Relaxed structures from a DFT study of interstitial H in amorphous Ga-Zn oxide (Ga:Zn = 1:5)

They can include metastable forms and reference structures, such as a clean host or a free molecule. Learned potentials proposed many of the starting structures, and made any amorphous part.

A periodic cell (Ga12HO78Zn60, net moment 1 μB), relaxed in r2SCAN:
151
Lattice="12.4633 0 0 0 12.4633 0 0 0 12.4633" pbc="T T T"
O 2.152 4.344 0.069
O 7.238 3.291 0.202
O 7.345 6.805 0.464
O 6.378 0.037 0.656
O 4.754 9.682 0.736
O 2.911 11.94 0.885
Zn 0.502 4.952 0.965
O 3.339 6.757 0.981
O 0.187 9.157 1.019
Zn 2.672 2.75 1.147
Zn 11.907 7.329 1.112
O 4.573 2.591 1.155
O 11.866 3.419 1.195
Zn 10.683 9.813 1.236
Zn 7.433 1.564 1.308
O 10.023 7.9 1.279
Zn 7.242 8.773 1.308
Zn 4.777 11.543 1.409
Zn 10.314 0.407 1.542
Zn 9.956 3.818 1.473
Ga 4.204 8.247 1.665
O 12.189 0.584 2.043
O 9.273 1.992 2.02
Zn 6.688 5.99 2.03
Zn 1.661 0.215 2.117
Zn 1.469 9.515 2.313
O 0.464 6.314 2.465
O 5.758 7.756 2.518
Zn 2.402 6.316 2.701
O 10.374 11.101 2.654
O 1.927 2.069 2.798
Zn 12.444 2.411 2.766
Zn 5.364 3.059 2.867
O 10.04 5.177 2.854
O 2.871 8.411 2.949
Zn 9.53 7.056 3.049
O 7.844 9.278 3.071
O 6.902 1.764 3.178
O 6.026 4.79 3.266
O 1.312 11.081 3.355
O 4.726 11.471 3.382
Zn 11.982 11.848 3.6
Zn 9.463 9.843 3.879
Zn 5.589 0.647 3.969
Zn 8.71 2.034 3.953
O 2.966 5.076 4.04
O 7.876 6.663 4.03
Ga 6.749 8.11 4.094
O 11.252 2.761 4.187
Zn 12.284 6.951 4.278
O 10.716 8.124 4.27
Zn 2.969 11.273 4.313
Ga 10.532 4.43 4.452
Zn 2.698 2.17 4.576
O 4.613 2.332 4.561
Zn 4.707 5.363 4.724
Zn 7.414 4.947 4.787
Zn 3.219 8.087 4.878
O 8.893 3.767 5.128
Zn 5.497 10.559 5.092
O 1.54 7.164 5.22
O 5.038 7.293 5.246
O 11.944 0.221 5.386
O 2.594 0.33 5.479
Zn 1.597 5.028 5.451
O 11.703 5.401 5.514
O 3.669 9.868 5.507
O 8.92 0.958 5.662
O 6.778 9.175 5.693
Zn 12.109 2.262 5.841
O 1.454 3.077 5.801
O 9.674 10.291 5.778
Zn 10.214 12.078 5.828
O 5.835 12.352 5.759
O 5.949 4.59 6.057
Zn 10.562 8.466 6.197
Zn 5.549 2.725 6.282
Zn 0.993 12.327 6.502
Zn 4.138 0.321 6.666
Zn 7.413 0.293 6.798
Zn 9.142 2.665 6.782
Ga 5.83 7.937 6.815
Zn 1.21 7.301 7.112
Zn 8.262 9.765 7.082
O 11.004 3.054 7.344
O 7.28 2.195 7.385
O 11.998 8.231 7.424
Zn 3.162 9.926 7.38
O 4.154 2.08 7.521
Zn 2.215 2.566 7.518
Zn 11.774 4.948 7.526
O 1.348 5.35 7.522
O 6.926 6.768 7.685
O 1.362 10.906 7.739
O 9.275 8.26 7.762
Zn 5.93 5.191 7.944
O 7.281 11.172 7.917
O 0.946 1.196 8.045
O 4.08 11.519 8.098
O 4.196 6.002 8.184
O 5.15 9.001 8.153
O 2.387 8.359 8.273
Zn 0.632 9.415 8.59
Ga 5.653 10.769 8.676
H 5.716 3.844 8.758
Ga 2.697 5.185 8.791
Zn 11.8 2.003 8.876
Zn 1.989 12.167 9.035
Zn 8.184 7.091 9.064
Zn 10.781 7.793 9.059
Zn 6.893 2.663 9.184
O 11.437 5.88 9.222
Zn 3.949 7.689 9.234
O 2.64 3.429 9.337
O 10.719 0.477 9.393
Zn 4.09 1.95 9.481
O 8.623 2.6 10.144
O 12.393 8.575 10.144
O 7.545 5.351 10.155
O 3.095 0.55 10.283
O 2.37 6.163 10.37
Zn 0.541 6.768 10.408
Ga 9.352 0.953 10.541
O 12.114 3.131 10.51
O 9.244 7.865 10.513
O 5.59 10.896 10.5
O 5.641 2.181 10.56
O 8.376 11.897 10.715
Zn 1.579 3.223 10.924
Zn 11.188 4.818 10.859
O 4.876 7.533 10.899
Zn 11.497 11.98 10.9
O 0.912 11.448 10.985
Zn 9.08 9.764 11.108
Ga 8.246 4.032 11.286
Zn 6.248 6.259 11.322
Zn 5.435 9.222 11.45
Zn 0.19 9.713 11.64
O 4.907 4.851 11.675
Ga 6.884 11.548 11.669
Ga 2.223 0.087 11.787
O 10.73 10.408 11.83
Ga 3.319 5.722 11.941
O 10.484 0.89 12.081
Ga 5.46 3.151 12.124
O 9.666 4.824 12.141
O 12.188 6.138 12.054
O 7.414 9.752 12.142
Zn 9.213 6.852 12.23
O 1.475 1.727 12.272
Zn 11.979 2.09 12.259

A periodic cell (Ga12HO78Zn60, net moment 1 μB), relaxed in HSE06:
151
Lattice="12.4633 0 0 0 12.4633 0 0 0 12.4633" pbc="T T T"
O 2.116 4.325 0.074
O 7.191 3.22 0.277
O 7.388 6.814 0.504
O 6.366 12.459 0.65
O 4.685 9.672 0.713
O 2.894 11.939 0.867
Zn 0.462 4.942 0.961
O 3.296 6.767 0.958
O 0.21 9.148 0.991
O 4.544 2.563 1.138
Zn 2.648 2.729 1.14
Zn 11.92 7.332 1.096
O 11.861 3.393 1.203
Zn 10.71 9.799 1.21
Zn 7.406 1.5 1.346
O 10.035 7.893 1.261
Zn 7.25 8.779 1.309
Zn 4.75 11.521 1.406
Zn 10.313 0.389 1.534
Zn 9.972 3.789 1.528
Ga 4.183 8.233 1.65
O 12.179 0.572 2.039
O 9.261 1.958 2.028
Zn 1.648 0.205 2.103
Zn 6.729 6.014 2.085
Zn 1.481 9.52 2.292
O 0.439 6.304 2.456
O 5.744 7.771 2.496
O 10.385 11.083 2.626
Zn 2.371 6.325 2.691
O 1.914 2.049 2.793
Zn 12.438 2.388 2.774
Zn 5.35 3.029 2.852
O 10.034 5.172 2.871
O 2.864 8.397 2.939
Zn 9.544 7.056 3.042
O 7.836 9.272 3.072
O 6.884 1.732 3.196
O 6.011 4.761 3.227
O 1.316 11.072 3.341
O 4.711 11.445 3.375
Zn 11.988 11.83 3.589
Zn 9.463 9.848 3.848
Zn 5.558 0.622 3.977
Zn 8.688 2.015 3.957
O 2.944 5.075 4.01
O 7.844 6.645 3.959
Ga 6.735 8.105 4.079
O 11.253 2.768 4.191
Zn 12.276 6.936 4.284
O 10.717 8.128 4.256
Zn 2.961 11.257 4.323
O 4.589 2.3 4.538
Ga 10.524 4.423 4.463
Zn 2.679 2.139 4.572
Zn 7.396 4.92 4.745
Zn 4.691 5.362 4.655
Zn 3.226 8.075 4.867
O 8.881 3.765 5.11
Zn 5.475 10.541 5.095
O 1.545 7.146 5.203
O 5.066 7.292 5.227
O 11.956 0.219 5.37
Zn 1.604 5.015 5.445
O 2.589 0.311 5.485
O 11.68 5.402 5.515
O 3.658 9.847 5.508
O 8.912 0.962 5.663
O 6.787 9.163 5.678
O 9.695 10.331 5.727
Zn 12.103 2.266 5.844
O 1.449 3.07 5.795
Zn 10.226 12.117 5.83
O 5.815 12.328 5.758
O 5.909 4.571 5.975
Zn 10.605 8.536 6.178
Zn 5.518 2.714 6.252
Zn 0.989 12.311 6.503
Zn 4.129 0.318 6.679
Zn 7.388 0.305 6.784
Zn 9.111 2.679 6.767
Ga 5.858 7.917 6.803
Zn 8.269 9.844 7.005
Zn 1.237 7.283 7.095
O 10.981 3.053 7.341
O 7.245 2.199 7.353
O 12.022 8.211 7.399
Zn 3.16 9.924 7.386
O 4.139 2.088 7.519
Zn 2.196 2.552 7.514
Zn 11.758 4.95 7.519
O 1.327 5.335 7.518
O 6.911 6.754 7.741
O 9.32 8.395 7.742
O 1.359 10.899 7.741
Zn 5.865 5.107 7.822
O 7.282 11.193 7.917
O 0.919 1.191 8.038
O 5.181 8.992 8.13
O 4.087 11.502 8.092
O 4.173 5.927 8.168
O 2.407 8.341 8.258
Zn 0.657 9.379 8.567
Ga 5.657 10.762 8.657
Ga 2.668 5.168 8.789
Zn 11.769 1.993 8.867
Zn 8.16 7.378 8.965
Zn 10.802 7.794 9.03
Zn 1.949 12.17 9.043
Zn 6.872 2.685 9.131
O 11.413 5.876 9.22
Zn 3.992 7.64 9.177
O 2.596 3.418 9.335
O 10.708 0.448 9.379
Zn 4.064 1.965 9.479
H 7.082 4.946 9.641
O 12.399 8.561 10.129
O 8.603 2.546 10.187
O 3.094 0.542 10.27
O 7.566 5.304 10.416
O 2.349 6.133 10.373
Zn 0.524 6.753 10.406
Ga 9.352 0.902 10.533
O 5.611 2.32 10.51
O 12.079 3.114 10.51
O 9.211 7.878 10.488
O 5.594 10.909 10.477
O 8.377 11.854 10.724
Zn 11.164 4.805 10.848
Zn 1.541 3.21 10.92
O 4.894 7.558 10.861
Zn 11.497 11.959 10.888
O 0.916 11.448 10.966
Zn 9.068 9.782 11.095
Ga 8.284 3.859 11.433
Zn 5.371 9.258 11.433
Zn 6.185 6.326 11.503
Zn 0.203 9.708 11.614
Ga 6.877 11.519 11.666
Ga 2.226 0.083 11.769
O 4.891 4.88 11.757
O 10.738 10.388 11.81
Ga 3.267 5.696 11.95
O 12.157 6.122 12.044
O 10.48 0.861 12.07
Ga 5.429 3.16 12.131
O 7.393 9.736 12.136
O 9.663 4.781 12.172
Zn 9.225 6.849 12.211
O 1.459 1.708 12.255
Zn 11.965 2.075 12.26

A periodic cell (Ga12HO78Zn60, charge -1), relaxed in r2SCAN:
151
Lattice="12.4633 0 0 0 12.4633 0 0 0 12.4633" pbc="T T T"
O 2.178 4.341 0.054
O 7.252 3.275 0.207
O 7.341 6.837 0.49
O 6.378 0.026 0.671
O 4.674 9.685 0.696
O 2.921 11.974 0.871
Zn 0.532 4.954 0.954
O 3.352 6.743 0.971
O 0.168 9.144 1.025
O 4.582 2.583 1.145
Zn 2.684 2.745 1.139
Zn 11.876 7.311 1.095
O 11.903 3.422 1.218
Zn 10.665 9.794 1.244
Zn 7.44 1.559 1.31
O 9.998 7.886 1.255
Zn 7.292 8.756 1.311
Zn 4.772 11.529 1.404
Zn 10.321 0.402 1.537
Zn 9.988 3.808 1.503
Ga 4.195 8.248 1.654
O 12.191 0.584 2.049
O 9.285 1.985 2.036
Zn 6.668 5.996 2.024
Zn 1.661 0.209 2.11
Zn 1.448 9.486 2.322
O 0.458 6.321 2.455
O 5.749 7.779 2.512
Zn 2.398 6.31 2.684
O 10.371 11.097 2.656
O 1.941 2.061 2.795
Zn 12.461 2.408 2.787
Zn 5.368 3.04 2.862
O 10.048 5.175 2.874
O 2.862 8.392 2.945
Zn 9.518 7.05 3.034
O 7.85 9.267 3.083
O 6.904 1.742 3.178
O 6.01 4.783 3.237
O 1.31 11.069 3.342
O 4.723 11.444 3.376
Zn 11.981 11.84 3.597
Zn 9.467 9.834 3.889
Zn 5.589 0.621 3.965
Zn 8.706 2.014 3.959
O 2.943 5.066 4.023
O 7.864 6.652 4.017
Ga 6.734 8.098 4.098
O 11.269 2.768 4.204
Zn 12.28 6.939 4.274
O 10.714 8.118 4.258
Zn 2.966 11.262 4.308
Ga 10.521 4.424 4.473
Zn 2.707 2.168 4.575
O 4.621 2.304 4.555
Zn 4.686 5.347 4.702
Zn 7.396 4.935 4.772
Zn 3.221 8.068 4.877
O 8.878 3.754 5.127
Zn 5.483 10.529 5.104
O 1.535 7.156 5.223
O 5.046 7.287 5.224
O 11.942 0.218 5.378
O 2.597 0.323 5.47
Zn 1.597 5.031 5.461
O 11.677 5.414 5.527
O 3.648 9.855 5.507
O 8.921 0.943 5.653
O 6.772 9.154 5.702
O 1.462 3.079 5.798
O 9.676 10.283 5.782
Zn 10.214 12.067 5.823
O 5.835 12.32 5.753
Zn 12.112 2.264 5.864
O 5.918 4.572 6.009
Zn 10.564 8.441 6.194
Zn 5.572 2.706 6.281
Zn 0.995 12.328 6.487
Zn 4.144 0.318 6.66
Zn 7.411 0.269 6.803
Zn 9.112 2.65 6.788
Ga 5.825 7.894 6.825
Zn 1.218 7.309 7.12
Zn 8.259 9.73 7.083
O 10.979 3.061 7.345
O 7.264 2.155 7.381
O 12.005 8.238 7.426
Zn 3.155 9.922 7.387
O 4.16 2.076 7.516
Zn 2.227 2.566 7.518
Zn 11.748 4.963 7.535
O 1.306 5.346 7.519
O 6.896 6.746 7.726
O 9.28 8.233 7.736
O 1.35 10.922 7.737
Zn 5.844 5.146 7.886
O 7.286 11.146 7.921
O 0.922 1.218 8.017
O 4.118 6.042 8.043
O 5.131 8.999 8.133
O 4.079 11.519 8.097
O 2.364 8.38 8.296
Zn 0.623 9.427 8.594
Ga 5.649 10.754 8.667
Ga 2.691 5.196 8.753
Zn 11.787 2.02 8.877
H 5.927 4.072 9.034
Zn 1.979 12.187 9.015
Zn 8.192 7.076 9.069
Zn 10.771 7.816 9.062
Zn 6.879 2.711 9.179
O 11.429 5.895 9.234
Zn 3.953 7.667 9.205
O 2.663 3.442 9.321
O 10.711 0.492 9.402
Zn 4.136 1.961 9.476
O 8.634 2.63 10.144
O 12.391 8.59 10.157
O 3.058 0.594 10.257
O 7.755 5.508 10.356
O 2.383 6.155 10.352
Zn 0.558 6.787 10.392
Ga 9.339 0.977 10.545
O 12.129 3.145 10.504
O 9.268 7.948 10.505
O 5.585 10.88 10.492
O 5.661 2.081 10.59
O 8.371 11.914 10.733
Zn 1.602 3.221 10.906
Zn 11.201 4.834 10.87
O 4.868 7.511 10.889
Zn 11.495 12.008 10.915
O 0.903 11.461 10.996
Zn 9.074 9.81 11.112
Ga 8.294 4.033 11.327
Zn 6.258 6.256 11.314
Zn 5.436 9.203 11.452
O 4.934 4.831 11.667
Zn 0.172 9.729 11.653
Ga 6.861 11.559 11.663
Ga 2.222 0.103 11.773
Ga 3.349 5.718 11.919
O 10.724 10.45 11.861
O 12.23 6.14 12.045
O 10.479 0.924 12.085
Ga 5.477 3.114 12.102
O 9.728 4.794 12.202
Zn 9.165 6.833 12.153
O 7.395 9.765 12.153
O 1.471 1.738 12.269
Zn 11.982 2.118 12.257

A periodic cell (Ga12HO78Zn60, charge -1), relaxed in HSE06:
151
Lattice="12.4633 0 0 0 12.4633 0 0 0 12.4633" pbc="T T T"
O 2.169 4.343 0.064
O 7.242 3.273 0.197
O 7.344 6.839 0.5
O 6.374 0.019 0.666
O 4.647 9.681 0.696
O 2.91 11.973 0.86
Zn 0.516 4.954 0.95
O 3.358 6.738 0.973
O 0.188 9.149 1.005
O 4.584 2.594 1.142
Zn 2.687 2.745 1.139
Zn 11.894 7.321 1.086
O 11.896 3.418 1.22
Zn 10.683 9.787 1.239
Zn 7.425 1.562 1.31
O 10.013 7.883 1.253
Zn 7.303 8.755 1.313
Zn 4.764 11.523 1.404
Zn 10.324 0.407 1.544
Zn 9.984 3.805 1.506
Ga 4.198 8.239 1.654
O 9.276 1.976 2.041
Zn 1.66 0.218 2.104
O 12.191 0.586 2.051
Zn 6.68 6.017 2.053
Zn 1.469 9.503 2.301
O 0.458 6.319 2.45
O 5.751 7.799 2.515
Zn 2.394 6.317 2.69
O 10.388 11.088 2.653
O 1.942 2.062 2.793
Zn 12.46 2.407 2.784
Zn 5.367 3.042 2.866
O 10.045 5.166 2.883
O 2.864 8.391 2.937
Zn 9.535 7.045 3.036
O 7.869 9.262 3.082
O 6.894 1.738 3.174
O 6.014 4.78 3.239
O 1.325 11.075 3.331
O 4.722 11.447 3.375
Zn 11.995 11.836 3.593
Zn 9.484 9.834 3.889
Zn 5.583 0.621 3.974
Zn 8.687 2.006 3.961
O 2.954 5.076 4.027
O 7.856 6.649 3.992
Ga 6.75 8.107 4.09
O 11.287 2.777 4.213
Zn 12.283 6.924 4.277
O 10.721 8.113 4.259
Zn 2.972 11.26 4.314
Ga 10.52 4.416 4.476
Zn 2.705 2.158 4.577
O 4.618 2.3 4.555
Zn 4.7 5.358 4.695
Zn 7.396 4.934 4.773
Zn 3.227 8.076 4.871
O 8.876 3.749 5.117
Zn 5.476 10.535 5.116
O 1.542 7.151 5.215
O 5.052 7.294 5.223
O 11.946 0.208 5.377
O 2.603 0.317 5.477
Zn 1.623 5.026 5.469
O 11.658 5.418 5.529
O 3.646 9.856 5.516
O 8.924 0.937 5.657
O 6.777 9.155 5.686
O 1.47 3.077 5.804
O 9.692 10.285 5.781
Zn 10.222 12.072 5.841
O 5.838 12.323 5.755
Zn 12.116 2.27 5.874
O 5.919 4.567 6.008
Zn 10.573 8.443 6.196
Zn 5.56 2.708 6.285
Zn 1.001 12.323 6.481
Zn 4.147 0.314 6.675
Zn 7.409 0.268 6.807
Zn 9.1 2.651 6.777
Ga 5.841 7.898 6.812
Zn 1.238 7.302 7.11
Zn 8.276 9.727 7.073
O 10.968 3.07 7.344
O 7.26 2.15 7.385
O 12.018 8.224 7.416
Zn 3.163 9.947 7.406
O 4.151 2.074 7.52
Zn 2.22 2.558 7.527
Zn 11.748 4.973 7.529
O 1.315 5.344 7.523
O 6.908 6.747 7.705
O 9.291 8.228 7.737
O 1.348 10.928 7.744
Zn 5.849 5.154 7.877
O 7.31 11.139 7.921
O 0.885 1.228 8.007
O 4.116 6.026 8.059
O 5.162 8.989 8.129
O 4.125 11.507 8.089
O 2.382 8.381 8.281
Zn 0.638 9.405 8.568
Ga 5.676 10.742 8.663
Ga 2.69 5.191 8.766
Zn 11.752 2.033 8.878
H 5.95 4.087 9.047
Zn 8.198 7.064 9.061
Zn 10.779 7.816 9.06
Zn 1.842 12.21 9.061
Zn 6.874 2.7 9.182
O 11.427 5.894 9.234
Zn 3.975 7.664 9.189
O 2.649 3.439 9.324
O 10.692 0.497 9.407
Zn 4.117 1.936 9.478
O 12.404 8.592 10.146
O 3.034 0.567 10.239
O 8.625 2.631 10.156
O 7.746 5.515 10.367
O 2.375 6.142 10.361
Zn 0.553 6.786 10.395
O 12.122 3.143 10.511
O 9.268 7.945 10.5
O 5.606 10.878 10.484
Ga 9.332 0.985 10.554
O 5.638 2.094 10.588
O 8.37 11.925 10.747
Zn 1.59 3.233 10.912
Zn 11.193 4.833 10.868
O 4.875 7.525 10.882
Zn 11.457 12.002 10.923
O 0.882 11.487 10.984
Zn 9.063 9.8 11.112
Ga 8.283 4.039 11.328
Zn 6.248 6.261 11.335
Zn 5.417 9.219 11.455
Zn 0.17 9.738 11.633
O 4.923 4.836 11.676
Ga 6.864 11.555 11.666
Ga 2.223 0.107 11.769
Ga 3.338 5.713 11.926
O 10.719 10.436 11.855
O 12.222 6.137 12.042
O 10.479 0.924 12.086
Ga 5.47 3.122 12.097
O 9.718 4.787 12.197
Zn 9.161 6.832 12.152
O 7.394 9.771 12.162
O 1.477 1.738 12.264
Zn 11.985 2.118 12.26

A periodic cell (Ga12O78Zn60), relaxed in r2SCAN:
150
Lattice="12.4633 0 0 0 12.4633 0 0 0 12.4633" pbc="T T T"
O 2.112 4.312 0.087
O 7.214 3.232 0.215
O 7.298 6.698 0.321
O 6.399 12.455 0.639
O 4.785 9.653 0.715
O 2.919 11.918 0.9
Zn 0.46 4.922 0.969
O 3.3 6.769 0.968
O 0.195 9.099 1.021
Zn 2.662 2.72 1.147
Zn 11.882 7.286 1.121
O 4.562 2.549 1.182
O 11.815 3.392 1.168
Zn 10.691 9.774 1.204
Zn 7.426 1.518 1.315
O 9.991 7.86 1.252
Zn 7.248 8.696 1.26
Zn 9.912 3.806 1.436
Zn 4.787 11.515 1.401
Zn 10.312 0.38 1.543
Ga 4.221 8.227 1.648
Zn 6.579 5.887 1.853
O 12.189 0.569 2.048
O 9.266 1.969 2.005
Zn 1.658 0.202 2.117
Zn 1.476 9.491 2.309
O 0.464 6.279 2.466
O 5.795 7.684 2.463
O 10.386 11.078 2.607
Zn 12.42 2.397 2.749
Zn 2.402 6.316 2.713
O 1.906 2.063 2.8
O 10.014 5.173 2.816
Zn 5.371 3.092 2.874
O 2.905 8.413 2.942
O 7.849 9.238 3.009
Zn 9.516 7.059 3.066
O 6.894 1.777 3.174
O 6.077 4.817 3.268
O 1.313 11.056 3.351
O 4.728 11.497 3.371
Zn 11.983 11.817 3.592
Zn 9.451 9.839 3.818
Zn 8.695 2.072 3.944
Zn 5.564 0.685 3.971
O 3.029 5.079 4.032
Ga 6.764 8.09 4.062
O 11.231 2.763 4.168
O 7.966 6.73 4.21
O 10.755 8.152 4.236
Zn 12.293 6.951 4.285
Zn 2.968 11.28 4.307
Ga 10.53 4.442 4.421
Zn 2.698 2.168 4.566
O 4.612 2.382 4.574
Zn 7.436 5.004 4.828
Zn 4.754 5.38 4.758
Zn 3.243 8.099 4.869
O 8.898 3.79 5.12
Zn 5.506 10.595 5.063
O 1.576 7.138 5.186
O 5.088 7.325 5.224
O 11.961 0.232 5.365
Zn 1.651 5.017 5.433
O 2.595 0.337 5.473
O 11.71 5.393 5.492
O 3.688 9.878 5.488
O 6.809 9.237 5.64
O 8.89 1.022 5.682
O 9.701 10.368 5.678
Zn 12.105 2.271 5.814
O 1.449 3.081 5.787
Zn 10.202 12.166 5.784
O 5.821 12.39 5.753
O 5.993 4.653 6.144
Zn 10.629 8.582 6.159
Zn 5.514 2.807 6.3
Zn 0.993 12.315 6.502
Zn 4.133 0.354 6.667
Zn 7.369 0.396 6.804
Zn 9.138 2.725 6.792
Ga 5.899 7.994 6.772
Zn 8.286 9.925 6.985
Zn 1.26 7.271 7.086
O 11.019 3.044 7.342
O 7.249 2.316 7.418
O 12.054 8.207 7.373
Zn 3.196 9.925 7.364
O 4.149 2.119 7.53
Zn 2.193 2.572 7.513
Zn 11.81 4.937 7.494
O 1.407 5.33 7.513
O 7.009 6.873 7.685
O 1.388 10.883 7.723
O 9.383 8.525 7.761
O 7.276 11.258 7.907
O 0.966 1.171 8.046
Zn 6.114 5.214 8.059
O 5.183 9.028 8.111
O 4.085 11.539 8.092
O 2.454 8.322 8.226
O 4.318 5.845 8.31
Zn 0.691 9.372 8.57
Ga 5.663 10.795 8.666
Ga 2.735 5.148 8.811
Zn 11.803 1.96 8.864
Zn 8.198 7.477 8.94
Zn 10.844 7.785 9
Zn 2.032 12.136 9.022
Zn 6.92 2.607 9.237
O 11.451 5.861 9.19
Zn 4.015 7.643 9.163
O 10.777 0.392 9.384
O 2.597 3.395 9.355
Zn 4.047 1.943 9.483
O 7.197 4.856 9.932
O 12.438 8.526 10.115
O 8.669 2.456 10.172
O 3.116 0.511 10.295
O 2.364 6.127 10.383
Zn 0.531 6.706 10.412
Ga 9.406 0.829 10.537
O 5.592 2.251 10.525
O 12.083 3.092 10.504
O 9.236 7.837 10.472
O 5.608 10.866 10.491
O 8.412 11.783 10.705
Zn 11.149 4.779 10.813
O 4.953 7.501 10.813
Zn 1.541 3.194 10.936
Zn 11.567 11.908 10.891
O 0.965 11.372 10.994
Zn 6.226 6.121 11.149
Zn 9.105 9.76 11.065
Ga 8.184 3.895 11.241
Zn 5.468 9.171 11.426
Zn 0.231 9.635 11.635
Ga 6.907 11.483 11.669
Ga 2.237 0.048 11.792
O 4.882 4.843 11.814
O 10.774 10.332 11.798
O 9.575 4.796 12.031
Ga 3.275 5.687 11.967
O 12.128 6.094 12.046
O 10.519 0.79 12.08
Ga 5.431 3.118 12.141
O 7.436 9.687 12.115
Zn 9.193 6.819 12.198
O 1.466 1.686 12.27
Zn 11.965 2.045 12.252

A periodic cell (Ga12HO78Zn60, charge +1), relaxed in r2SCAN:
151
Lattice="12.4633 0 0 0 12.4633 0 0 0 12.4633" pbc="T T T"
O 7.228 3.27 0.12
O 2.113 4.389 0.104
O 7.307 6.924 0.583
O 6.408 12.439 0.633
O 2.971 11.783 0.819
O 3.234 6.932 0.947
O 0.214 9.179 0.929
O 5.235 9.521 0.932
Zn 0.409 4.947 0.955
Zn 11.904 7.369 1.021
O 4.588 2.594 1.126
Zn 7.285 8.963 1.117
Zn 2.695 2.819 1.163
O 11.811 3.392 1.158
O 10.023 7.948 1.24
Zn 10.745 9.873 1.159
Zn 7.375 1.556 1.267
Zn 9.892 3.777 1.402
Zn 4.857 11.517 1.427
Zn 10.27 0.419 1.57
Ga 4.293 8.201 1.781
Zn 1.683 0.194 1.988
O 12.186 0.585 1.952
O 9.21 1.979 2.001
Zn 6.893 5.994 2.202
Zn 1.509 9.567 2.202
O 0.346 6.337 2.427
Zn 2.26 6.437 2.627
O 10.388 11.105 2.604
O 1.895 2.023 2.724
Zn 12.423 2.403 2.728
Zn 5.352 3.112 2.829
O 9.936 5.132 2.801
O 7.837 9.28 2.93
Zn 9.589 7.025 3.017
O 5.52 7.438 2.953
O 2.884 8.512 2.957
O 6.83 1.764 3.14
O 1.316 11.114 3.27
O 6.161 4.736 3.43
O 4.702 11.479 3.377
Zn 12.008 11.876 3.543
O 2.997 5.1 3.783
Zn 9.498 9.815 3.778
Zn 8.605 2.066 3.937
Zn 5.533 0.676 3.978
Ga 6.897 8.161 4.033
O 11.242 2.77 4.143
O 7.913 6.636 4.094
Zn 4.715 5.816 4.174
O 10.69 8.148 4.221
Zn 12.215 6.896 4.289
Zn 2.931 11.264 4.291
O 4.474 2.372 4.448
Ga 10.457 4.411 4.417
Zn 2.577 2.05 4.514
Zn 3.125 8.12 4.913
Zn 7.376 4.965 5.103
O 1.503 7.059 5.137
Zn 5.437 10.556 5.095
O 8.877 3.715 5.162
O 11.931 0.202 5.347
Zn 1.815 5.02 5.349
O 2.562 0.302 5.484
O 11.533 5.437 5.505
O 3.622 9.881 5.503
O 8.89 0.953 5.626
O 4.614 7.051 5.64
O 6.646 9.075 5.634
O 1.457 3.113 5.721
O 9.594 10.279 5.684
Zn 10.181 12.056 5.727
O 5.793 12.36 5.746
Zn 12.127 2.253 5.765
Zn 5.007 3.096 6.094
Zn 10.567 8.494 6.161
Zn 0.954 12.28 6.507
Zn 4.116 0.347 6.679
Zn 7.393 0.267 6.728
O 6.421 4.147 6.653
Zn 9.31 2.59 6.775
Ga 5.746 7.818 6.837
Zn 8.224 9.735 7.025
Zn 1.259 7.234 7.055
H 7.047 2.847 7.278
O 11.126 3.013 7.322
O 12.039 8.164 7.332
Zn 11.834 4.938 7.432
O 1.471 5.299 7.448
Zn 3.162 9.892 7.386
O 4.048 2.14 7.464
Zn 2.099 2.616 7.499
O 7.008 6.746 7.573
O 7.543 2.057 7.689
O 1.369 10.872 7.74
O 9.337 8.349 7.773
O 7.266 11.145 7.873
O 0.97 1.149 8.036
O 4.093 11.494 8.071
O 2.418 8.29 8.228
O 5.177 8.951 8.185
Zn 6.16 5.146 8.34
O 4.372 5.819 8.474
Zn 0.644 9.344 8.526
Ga 5.653 10.725 8.65
Ga 2.737 5.159 8.814
Zn 11.869 1.993 8.881
Zn 10.834 7.679 8.947
Zn 8.182 7.159 8.965
Zn 2.054 12.147 9.011
O 11.495 5.793 9.169
Zn 3.961 7.627 9.239
O 2.526 3.41 9.349
O 10.737 0.478 9.387
Zn 4.025 2.046 9.438
Zn 7.115 1.9 9.585
O 8.888 2.826 10.094
O 7.292 5.355 10.094
O 12.378 8.526 10.088
O 3.206 0.528 10.245
O 5.556 2.579 10.396
O 2.347 6.16 10.376
Zn 0.507 6.707 10.386
O 7.891 0.326 10.506
O 9.273 7.611 10.484
O 5.628 10.904 10.49
Ga 9.524 1.169 10.58
O 12.088 3.058 10.566
Zn 11.121 4.745 10.818
Zn 11.56 11.957 10.823
O 0.981 11.449 10.941
Zn 1.536 3.258 10.979
O 4.816 7.615 10.964
Zn 9.317 9.392 11.104
Ga 8.155 4.098 11.184
Zn 6.202 6.358 11.421
Zn 5.332 9.312 11.443
Zn 0.265 9.701 11.539
Ga 6.975 11.632 11.564
Ga 2.326 0.066 11.741
O 10.773 10.393 11.722
O 4.894 4.995 11.921
Ga 3.261 5.8 11.978
O 12.111 6.106 12.017
O 7.718 9.958 11.979
O 10.526 0.8 12.097
Ga 5.432 3.255 12.106
O 9.576 4.844 12.109
O 1.565 1.689 12.279
Zn 12.058 1.975 12.327
Zn 9.202 6.778 12.309
